Relaxed surfaces of Dy9S8F11 (Imm2)

Miller indices refer to the conventional cell with roughly a = 3.7 Å, b = 60.5 Å, c = 3.8 Å. A slab's termination, or an adsorbate's site, needn't be the most stable one. Unless it was free, the lattice is the bulk crystal's, which may come from another functional.

A (010) slab (9 Dy, 11 F and 8 S atoms), relaxed in r2SCAN+rVV10 with the first 17 atoms held:
28
Lattice="3.7361 0 0 0 3.7554 0 0 0 43.5013" pbc="T T F"
S 1.868 1.872 12.474
S 0 3.75 14.443
Dy 1.868 1.872 15.315
F 0 1.872 16.842
F 1.868 3.75 16.847
Dy 0 3.75 18.374
S 1.868 1.872 19.247
S 0 3.75 21.215
Dy 1.868 1.872 22.088
F 0 1.872 23.615
F 1.868 3.75 23.619
Dy 0 3.75 25.146
S 1.868 1.872 26.019
S 0 3.747 27.989
Dy 1.868 1.865 28.864
F 0 1.895 30.377
F 1.868 3.676 30.373
S 0 3.75 7.581
Dy 1.868 1.872 8.551
F 0 1.872 10.073
F 1.868 3.75 10.077
Dy 0 3.75 11.6
Dy 0 0.207 31.91
F 1.868 1.671 31.912
F 0 1.897 33.436
F 1.868 3.674 33.438
Dy 1.868 1.87 34.939
S 0 3.752 35.911

A (010) slab (9 Dy, 11 F and 8 S atoms), relaxed in r2SCAN+rVV10 with the first 18 atoms held:
28
Lattice="3.7361 0 0 0 3.7554 0 0 0 43.5031" pbc="T T F"
S 1.868 1.872 12.474
S 0 3.75 14.442
Dy 1.868 1.872 15.315
F 0 1.872 16.842
F 1.868 3.75 16.847
Dy 0 3.75 18.374
S 1.868 1.872 19.247
S 0 3.747 21.217
Dy 1.868 1.865 22.092
F 0 1.895 23.604
F 1.868 3.676 23.6
Dy 0 0.212 25.138
F 1.868 1.67 25.138
F 0 1.895 26.671
F 1.868 3.676 26.675
Dy 1.868 1.865 28.184
S 0 3.747 29.059
S 1.868 1.872 31.029
S 0 3.75 7.581
Dy 1.868 1.872 8.551
F 0 1.872 10.073
F 1.868 3.75 10.078
Dy 0 3.75 11.6
Dy 0 3.75 31.903
F 0 1.872 33.431
F 1.868 3.75 33.426
Dy 1.868 1.873 34.953
S 0 3.75 35.923

A (141) slab (36 Dy, 44 F and 32 S atoms), relaxed in r2SCAN+rVV10 with the first 40 atoms held:
112
Lattice="5.2973 0 0 2.6214 30.5933 0 0 0 25.7736" pbc="T T F"
Dy 2.598 28.053 11.05
S 2.617 13.39 11.167
Dy 5.266 14.25 11.318
F 5.136 0.484 11.442
F 3.935 22.657 11.451
F 6.584 22.653 11.451
Dy 2.785 0.433 11.734
F 1.3 8.859 11.715
F 3.949 8.854 11.714
Dy 2.617 17.262 11.847
S 5.266 18.122 11.998
Dy 5.274 3.46 12.105
S 2.629 4.321 12.259
S 2.618 20.06 12.339
Dy 5.266 20.92 12.49
S 5.28 6.261 12.603
F 3.882 29.318 12.569
F 6.6 29.31 12.637
Dy 2.631 7.121 12.754
F 3.949 15.524 12.886
F 6.597 15.529 12.887
Dy 2.618 23.932 13.02
F 1.261 1.753 13.102
F 3.978 1.738 13.168
S 5.266 24.792 13.171
Dy 5.28 10.134 13.283
S 2.631 10.993 13.435
S 2.615 26.733 13.51
Dy 5.261 27.595 13.658
S 5.28 12.932 13.775
Dy 2.631 13.791 13.926
F 2.501 0.025 14.051
F 3.949 22.194 14.059
F 6.597 22.199 14.06
F 1.314 8.396 14.323
F 3.962 8.4 14.323
Dy 2.772 30.567 14.342
Dy 5.28 16.804 14.456
S 2.631 17.663 14.607
Dy 2.639 3.002 14.713
F 4.105 30.363 7.741
S 5.164 25.701 7.762
F 6.601 16.39 7.92
S 2.52 11.873 8.019
F 1.424 2.544 8.13
Dy 2.549 25.034 8.095
F 3.93 2.197 8.162
S 2.446 27.781 8.276
Dy 5.2 11.176 8.36
S 5.106 13.896 8.523
Dy 5.066 28.538 8.509
Dy 2.433 14.637 8.775
F 3.794 23.193 8.879
F 6.659 23.236 8.857
Dy 0.168 1.066 9.06
F 1.141 9.372 9.143
F 4 9.403 9.123
Dy 5.434 17.773 9.319
S 2.752 18.611 9.3
Dy 2.704 3.815 9.43
S 5.318 4.744 9.625
S 5.333 20.542 9.677
F 6.339 30.136 9.656
S 2.645 6.697 9.947
Dy 2.646 21.356 9.887
Dy 5.277 7.503 10.149
F 3.961 29.764 10.127
F 3.925 16.017 10.214
Dy 5.24 24.282 10.319
F 6.585 15.977 10.387
F 1.529 2.006 10.564
F 3.934 2.248 10.612
Dy 2.591 10.461 10.586
S 2.601 25.312 10.654
S 5.252 11.502 10.916
S 5.248 27.197 10.894
S 5.278 3.836 14.919
S 5.292 19.552 14.861
S 2.622 5.732 15.134
Dy 2.654 20.547 15.174
F 6.672 28.98 15.198
Dy 5.259 6.766 15.429
F 3.962 15.085 15.389
F 3.887 28.941 15.472
F 1.326 15.052 15.564
Dy 5.269 23.476 15.619
F 4.043 1.143 15.702
S 2.603 24.305 15.842
Dy 2.589 9.693 15.88
F 1.241 1.035 16.009
S 5.204 10.51 16.109
S 5.225 26.326 16.197
Dy 2.582 27.04 16.204
Dy 5.111 13.259 16.449
S 2.489 12.451 16.475
F 4.101 21.682 16.623
F 6.536 21.653 16.636
F 1.38 7.847 16.899
F 3.814 7.84 16.898
Dy 2.813 16.39 16.995
Dy 5.671 30.074 17.043
Dy 5.233 2.637 17.317
S 5.435 17.16 17.257
Dy 5.342 19.86 17.42
S 2.578 3.279 17.519
F 7.051 28.494 17.628
Dy 2.601 6.047 17.681
S 2.724 19.185 17.747
F 3.952 14.664 17.856
S 5.243 5.386 18.054
F 4.403 0.79 18.153
F 4.191 29.825 18.34
